Relaxed point defects in Cu3TeI (P213)

Each is one defect in a periodic cell, named by the atoms that it adds and removes. Nearby atoms may have rearranged, and its site needn't be the most stable one. Unless it was free, the lattice is the bulk crystal's, which may come from another functional.

One interstitial H atom (Cu36HI12Te12, charge +1), loosely relaxed in r2SCAN+rVV10:
61
Lattice="7.7642 0 -7.7642 0 7.7642 -7.7642 7.7642 7.7642 7.7642" pbc="T T T"
Cu 7.184 7.456 -13.092
Cu 9.266 8.386 -11.943
Cu 8.082 6.288 -11.065
I 9.048 10.527 -10.469
Cu 11.087 12.028 -10.096
Cu 4.508 8.102 -9.217
I 6.582 6.586 -8.975
Cu 7.511 10.179 -8.429
Cu 7.514 2.448 -8.338
Cu 2.473 7.187 -8.051
Cu 10.219 7.087 -8.032
Cu 6.369 4.519 -7.455
Cu 3.596 9.276 -7.152
Cu 11.346 9.128 -7.088
Te 8.842 8.81 -6.709
Te 1.115 8.851 -6.656
I 2.682 5.073 -6.572
I 10.473 12.856 -6.589
I 10.517 5.051 -6.487
Cu 8.448 11.302 -6.382
Cu 8.373 3.562 -6.227
Cu 7.104 7.496 -5.343
I 5.108 1.206 -5.061
I 12.89 8.938 -5.05
Te 6.642 5 -4.973
I 5.073 9.05 -4.997
Te 14.417 12.737 -4.985
Cu 4.162 5.374 -4.471
Cu 11.938 13.132 -4.475
Cu 11.988 5.44 -4.435
Cu 9.13 8.478 -4.215
Cu 5.318 3.308 -3.567
Cu 13.088 11.061 -3.57
Cu 5.385 11.116 -3.511
Cu 8.009 6.358 -3.302
H 12.487 4.783 -2.991
Te 2.777 6.67 -2.762
Te 10.454 6.787 -2.806
Te 10.557 14.456 -2.768
I 1.205 2.697 -2.689
I 8.996 10.5 -2.655
Cu 3.279 4.199 -2.386
Cu 11.092 12.003 -2.352
Cu 12.267 8.096 -1.496
Cu 4.485 8.024 -1.419
I 6.598 6.599 -1.168
Te 5.015 2.808 -1.09
Te 12.797 10.568 -1.078
Te 4.981 10.48 -0.999
Cu 7.481 10.155 -0.589
Cu 10.225 7.175 -0.315
Cu 6.371 4.484 0.261
Cu 6.316 12.248 0.305
Cu 11.397 9.231 0.597
Te 8.906 8.858 1.104
Cu 8.352 11.322 1.48
Cu 7.209 7.442 2.417
Te 6.759 4.95 2.721
Cu 9.257 8.382 3.581
Cu 8.089 6.295 4.476
I 6.569 6.567 6.559

One interstitial H atom (Cu36HI12Te12, charge -1), relaxed in r2SCAN+rVV10:
61
Lattice="7.7642 0 -7.7642 0 7.7642 -7.7642 7.7642 7.7642 7.7642" pbc="T T T"
Cu 7.14 7.561 -13.176
Cu 9.439 8.338 -12.181
Cu 8.189 6.347 -11.262
I 9.029 10.392 -10.582
I 6.797 6.533 -9.093
Cu 4.78 8.073 -8.59
Cu 7.521 2.491 -8.463
Cu 7.493 10.172 -8.468
Cu 10.295 7.168 -8.158
Cu 2.778 6.86 -7.902
Cu 6.412 4.542 -7.523
Cu 14.1 12.389 -7.472
H 4.313 7.25 -7.222
Cu 11.427 9.169 -7.242
Te 1.089 8.773 -6.823
Te 8.924 8.878 -6.738
I 10.449 5.067 -6.631
I 2.531 4.758 -6.469
I 10.42 12.906 -6.536
Cu 3.61 8.556 -6.399
Cu 8.359 11.353 -6.378
Cu 8.384 3.481 -6.3
Cu 7.231 7.475 -5.427
I 5.022 1.256 -5.095
I 12.821 9.031 -5.07
Te 6.7 5.004 -5.043
Te 14.316 12.842 -4.993
I 5.343 9.071 -4.665
Cu 4.221 5.264 -4.578
Cu 11.935 5.457 -4.561
Cu 11.881 13.248 -4.397
Cu 9.218 8.493 -4.225
Cu 13.001 11.145 -3.563
Cu 5.488 3.297 -3.548
Cu 5.409 11.365 -3.44
Cu 8.213 13.986 -3.369
Cu 8.032 6.374 -3.306
Te 2.874 6.639 -2.875
I 1.217 2.779 -2.793
Te 10.511 6.744 -2.835
I 8.958 10.539 -2.657
Te 10.588 14.577 -2.667
Cu 3.385 4.167 -2.455
Cu 10.993 4.266 -2.479
Cu 11.037 12.099 -2.291
Cu 4.521 8.228 -1.675
Cu 12.244 8.113 -1.473
I 6.532 6.632 -1.233
Te 5.017 2.768 -1.105
Te 12.773 10.599 -1.094
Te 4.943 10.706 -1.031
Cu 7.419 10.217 -0.584
Cu 10.22 7.167 -0.33
Cu 6.314 4.485 0.235
Cu 11.299 9.291 0.564
Te 8.82 8.802 1.065
Cu 8.108 11.199 1.603
Cu 7.154 7.535 2.506
Te 6.668 5.059 2.694
Cu 9.25 8.389 3.574
I 6.571 6.613 6.446

One interstitial H atom (Cu36HI12Te12, atomic moments summing to 0.8 μB), loosely relaxed in r2SCAN+rVV10:
61
Lattice="7.7642 0 -7.7642 0 7.7642 -7.7642 7.7642 7.7642 7.7642" pbc="T T T"
Cu 7.186 7.46 -13.096
Cu 9.261 8.377 -11.952
Cu 8.079 6.295 -11.064
I 8.995 10.486 -10.454
Cu 11.039 11.974 -10.149
Cu 4.509 8.095 -9.228
I 6.601 6.601 -8.952
Cu 7.499 10.155 -8.363
Cu 7.5 2.437 -8.346
Cu 2.466 7.181 -8.062
Cu 10.223 7.126 -8.022
Cu 6.345 4.513 -7.452
Cu 3.585 9.261 -7.174
Cu 11.414 9.124 -7.035
Te 1.111 8.847 -6.666
Te 8.896 8.859 -6.658
I 2.69 5.084 -6.575
I 10.552 12.893 -6.625
I 10.479 5.05 -6.522
Cu 8.491 11.367 -6.369
Cu 8.359 3.559 -6.253
Cu 7.145 7.498 -5.345
I 5.118 1.204 -5.056
I 5.07 9.004 -5.053
Te 6.646 4.998 -4.978
I 12.93 8.935 -4.96
Te 14.426 12.752 -4.984
Cu 4.165 5.37 -4.475
Cu 11.937 5.375 -4.459
Cu 11.946 13.134 -4.465
Cu 9.135 8.517 -4.157
Cu 5.32 3.308 -3.572
Cu 5.32 11.062 -3.561
Cu 13.119 11.094 -3.543
Cu 8.014 6.36 -3.307
H 12.431 4.719 -3.043
Te 2.777 6.671 -2.763
Te 10.447 6.8 -2.805
Te 10.561 14.457 -2.77
I 1.206 2.701 -2.684
I 8.949 10.585 -2.64
Cu 3.279 4.202 -2.391
Cu 11.098 12.005 -2.346
Cu 12.259 8.092 -1.493
Cu 4.483 8.016 -1.41
I 6.604 6.594 -1.171
I 6.567 14.322 -1.211
Te 5.007 2.801 -1.096
Te 12.79 10.57 -1.068
Te 4.99 10.452 -0.986
Cu 7.482 10.15 -0.571
Cu 10.203 7.221 -0.327
Cu 6.383 4.471 0.253
Cu 6.299 12.236 0.308
Cu 11.412 9.225 0.605
Te 8.927 8.889 1.125
Cu 8.356 11.344 1.475
Cu 7.235 7.442 2.395
Te 6.751 4.964 2.693
Cu 9.25 8.375 3.59
Cu 8.091 6.276 4.46
